Relaxed structures: I4/m Nb5Se4(100) on R-3c GaF3(10-14)

2 cells of Nb5Se4(100) on 2 of GaF3(10-14), with [001] along [20-2-1]; the film is strained by +3.1% and −2.5% in the plane and +0.0% along its normal. The learned potential PET-MAD placed the film on the substrate, for up to three pairs of terminations. DFT then relaxed up to 6 Å on each side of the interface, with the rest of the substrate held and the rest of the film rigid, and the same atoms of each slab alone.

The strained slab of I4/m Nb5Se4(100) alone (30 Nb and 24 Se atoms), relaxed in r2SCAN+rVV10:
54
Lattice="0 7.1002 0 -9.6583 0 0 0 0 30.24" pbc="T T F"
Se -2.793 5.389 6.966
Se -2.736 1.839 7.289
Nb -1.153 3.804 8.39
Nb -1.153 6.973 8.391
Nb -3.675 3.791 8.926
Nb -3.674 6.986 8.927
Se -9.114 1.839 9.389
Se -9.006 5.388 9.621
Nb -2.09 1.841 10.146
Nb -2.008 5.388 10.373
Se -4.824 1.839 10.582
Se -4.742 5.389 10.775
Nb -0.165 0.19 11.424
Nb -0.165 3.488 11.425
Nb -3.294 0.194 12.103
Nb -3.293 3.486 12.104
Se -7.415 0.085 12.367
Se -7.415 3.593 12.367
Se -1.463 1.839 13.038
Se -1.474 5.389 13.004
Nb -5.58 1.84 13.211
Nb -5.648 5.391 13.252
Nb -8.709 1.839 13.924
Nb -8.709 5.389 13.924
Se -4.093 0.069 14.591
Se -4.093 3.619 14.591
Nb -6.839 0.064 15.155
Nb -6.839 3.614 15.155
Se -9.581 0.056 15.724
Se -9.581 3.606 15.724
Nb -4.967 1.839 16.389
Nb -4.967 5.389 16.389
Nb -8.067 1.835 17.079
Nb -8.067 5.386 17.079
Se -2.51 1.839 17.267
Se -2.51 5.389 17.267
Se -6.302 0.061 17.92
Se -6.302 3.611 17.92
Nb -0.704 0.063 18.19
Nb -0.704 3.613 18.19
Nb -3.881 0.066 18.808
Nb -3.881 3.616 18.808
Se -8.953 1.837 19.649
Se -8.953 5.387 19.649
Nb -2.001 1.842 19.957
Nb -2.001 5.392 19.957
Se -4.599 1.837 20.709
Se -4.599 5.387 20.709
Nb -0.394 0.064 21.416
Nb -0.394 3.614 21.416
Nb -2.883 0.061 21.914
Nb -2.883 3.611 21.914
Se -1.32 1.837 23.253
Se -1.32 5.387 23.253
